Relaxed structures: F-43m AlAs(110) on Pbam Ca2SnO4(101)

3 cells of AlAs(110) on 1 of Ca2SnO4(101), with [1-1-2] along [10-1]; the film is strained by −1.4% and −4.7% in the plane and +2.1% along its normal. The learned potential PET-MAD placed the film on the substrate, for up to three pairs of terminations. DFT then relaxed up to 6 Å on each side of the interface, with the rest of the substrate held and the rest of the film rigid, and the same atoms of each slab alone.

The interface (27 Al, 27 As, 26 Ca, 52 O and 13 Sn atoms), relaxed in r2SCAN+rVV10:
145
Lattice="6.612 0 0 0 9.6804 0 0 0 50.4" pbc="T T F"
O 5.605 3.101 7.085
O 1.818 4.417 7.083
Ca 2.651 6.386 7.306
Ca 3.397 2.906 7.537
Sn 6.514 4.737 7.638
O 0.427 6.706 7.745
O 4.245 0.355 8.248
O 4.538 5.499 8.237
O 1.658 1.763 8.526
Ca 5.302 7.932 8.647
Ca 6 1.692 8.885
Sn 2.438 0.045 9.098
O 2.933 7.764 9.151
O 0.106 4.415 9.675
O 0.433 9.137 9.674
O 4.084 3.009 9.842
Ca 1.092 6.633 10.108
Sn 4.742 4.872 10.276
Ca 1.826 3.113 10.47
O 5.438 6.75 10.681
O 2.655 0.42 11.1
O 2.827 5.352 11.072
O 0.004 1.847 11.278
Ca 3.619 7.895 11.531
Sn 0.641 9.668 11.73
Ca 4.364 1.798 11.869
O 1.336 7.797 12.112
O 5.097 4.365 12.346
O 5.326 9.205 12.476
O 2.471 2.97 12.733
Ca 6.111 6.599 12.922
Sn 3.155 4.84 13.121
Ca 0.199 3.082 13.32
O 3.838 6.711 13.51
O 0.983 0.475 13.766
O 1.212 5.316 13.897
O 4.97 1.871 14.153
Ca 1.997 7.922 14.343
Sn 5.653 0 14.542
Ca 2.697 1.759 14.741
O 6.336 7.81 14.93
O 3.482 4.365 15.187
O 3.711 9.205 15.317
O 0.856 2.97 15.574
Ca 4.495 6.599 15.763
Sn 1.54 4.84 15.962
Ca 5.196 3.082 16.161
O 2.223 6.711 16.351
O 5.98 0.475 16.607
O 6.209 5.316 16.738
O 3.355 1.871 16.994
Ca 0.382 7.922 17.184
Sn 4.038 0 17.383
Ca 1.082 1.759 17.582
O 4.721 7.81 17.771
O 1.867 4.365 18.028
O 2.096 9.205 18.158
O 5.853 2.97 18.415
Ca 2.88 6.599 18.604
Sn 6.536 4.84 18.803
Ca 3.58 3.082 19.002
O 0.608 6.711 19.192
O 4.365 0.475 19.448
O 4.595 5.3 19.597
O 1.754 1.886 19.828
Ca 5.345 7.903 20.036
Sn 2.433 0.002 20.182
Ca 6.075 1.799 20.421
O 3.068 7.807 20.614
O 0.434 9.264 20.816
O 0.282 4.344 20.859
O 4.266 2.964 21.293
Ca 1.271 6.516 21.44
Sn 4.959 4.842 21.67
Ca 2.011 3.062 21.831
O 5.604 6.726 22.02
O 2.649 0.463 22.25
O 3.062 5.396 22.531
O 0.152 1.845 22.804
Sn 0.655 9.563 22.825
Ca 3.642 7.915 22.928
Ca 4.373 1.591 23.329
O 1.4 7.813 23.357
O 5.439 9.19 23.577
O 5.401 4.463 23.69
O 2.759 3.002 23.978
Ca 6.207 6.8 24.297
Sn 3.465 4.807 24.538
Ca 0.649 2.976 24.698
O 3.847 6.844 25.114
O 1.529 4.944 25.316
As 2.827 0.6 26.355
Al 3.094 7.742 26.476
As 5.11 4.019 26.686
As 0.696 7.535 26.823
Al 0.815 5.184 26.901
Al 4.765 1.672 27.177
Al 1.918 1.428 28.582
As 1.833 3.894 28.723
As 4.045 7.175 28.706
As 6.223 0.75 28.84
Al 4.086 4.764 28.813
Al 6.293 7.995 28.883
As 2.901 0.72 30.756
As 5.145 3.959 30.842
Al 0.81 4.715 30.803
Al 3.011 7.966 30.781
Al 5.16 1.552 30.871
As 0.758 7.143 30.872
As 6.244 0.713 32.87
Al 1.886 1.519 32.87
As 1.836 3.94 32.87
Al 4.09 4.746 32.87
As 4.04 7.167 32.87
Al 6.294 7.973 32.87
As 2.938 0.713 34.917
Al 5.192 1.519 34.917
As 5.142 3.94 34.917
Al 0.784 4.746 34.917
As 0.734 7.167 34.917
Al 2.988 7.973 34.917
As 6.244 0.713 36.963
Al 1.886 1.519 36.964
As 1.836 3.94 36.963
Al 4.09 4.746 36.964
As 4.04 7.167 36.963
Al 6.294 7.973 36.964
As 2.915 0.736 39.033
Al 5.178 1.537 38.978
As 5.119 3.963 39.033
Al 0.771 4.764 38.978
As 0.711 7.189 39.033
Al 2.974 7.991 38.978
As 6.244 0.711 41.01
As 1.836 3.938 41.01
As 4.04 7.164 41.01
Al 1.897 1.509 41.157
Al 4.101 4.735 41.157
Al 6.305 7.962 41.157
Al 4.824 1.78 42.63
Al 0.416 5.006 42.63
Al 2.62 8.233 42.63
As 2.767 0.828 43.35
As 4.971 4.055 43.35
As 0.563 7.282 43.35

The strained slab of F-43m AlAs(110) alone (27 Al and 27 As atoms), relaxed in r2SCAN+rVV10:
54
Lattice="6.612 0 0 0 9.6804 0 0 0 30.24" pbc="T T F"
As 2.777 0.825 6.676
As 4.981 4.051 6.676
As 0.574 7.278 6.677
Al 4.849 1.767 7.376
Al 0.441 4.993 7.376
Al 2.646 8.221 7.376
Al 1.905 1.503 8.876
Al 4.109 4.729 8.877
Al 6.313 7.956 8.877
As 6.25 0.705 9.014
As 1.842 3.932 9.014
As 4.046 7.158 9.014
As 2.918 0.733 10.997
As 5.123 3.959 10.997
As 0.715 7.186 10.997
Al 5.186 1.532 11.053
Al 0.778 4.759 11.053
Al 2.982 7.986 11.053
As 6.249 0.712 13.073
Al 1.891 1.518 13.073
As 1.841 3.939 13.073
Al 4.095 4.745 13.073
As 4.045 7.165 13.073
Al 6.299 7.971 13.073
As 2.943 0.712 15.119
Al 5.197 1.518 15.12
As 5.147 3.939 15.119
Al 0.789 4.745 15.12
As 0.739 7.165 15.119
Al 2.993 7.971 15.12
As 6.249 0.712 17.166
Al 1.891 1.518 17.166
As 1.841 3.939 17.166
Al 4.095 4.745 17.166
As 4.045 7.165 17.166
Al 6.299 7.971 17.166
As 2.92 0.734 19.235
Al 5.184 1.536 19.181
As 5.124 3.961 19.235
Al 0.776 4.763 19.181
As 0.716 7.188 19.235
Al 2.98 7.989 19.181
As 6.249 0.709 21.213
As 1.841 3.936 21.213
As 4.045 7.163 21.213
Al 1.902 1.507 21.36
Al 4.106 4.734 21.36
Al 6.31 7.961 21.36
Al 4.829 1.778 22.833
Al 0.421 5.005 22.833
Al 2.625 8.232 22.833
As 2.772 0.827 23.552
As 4.976 4.054 23.552
As 0.568 7.28 23.552
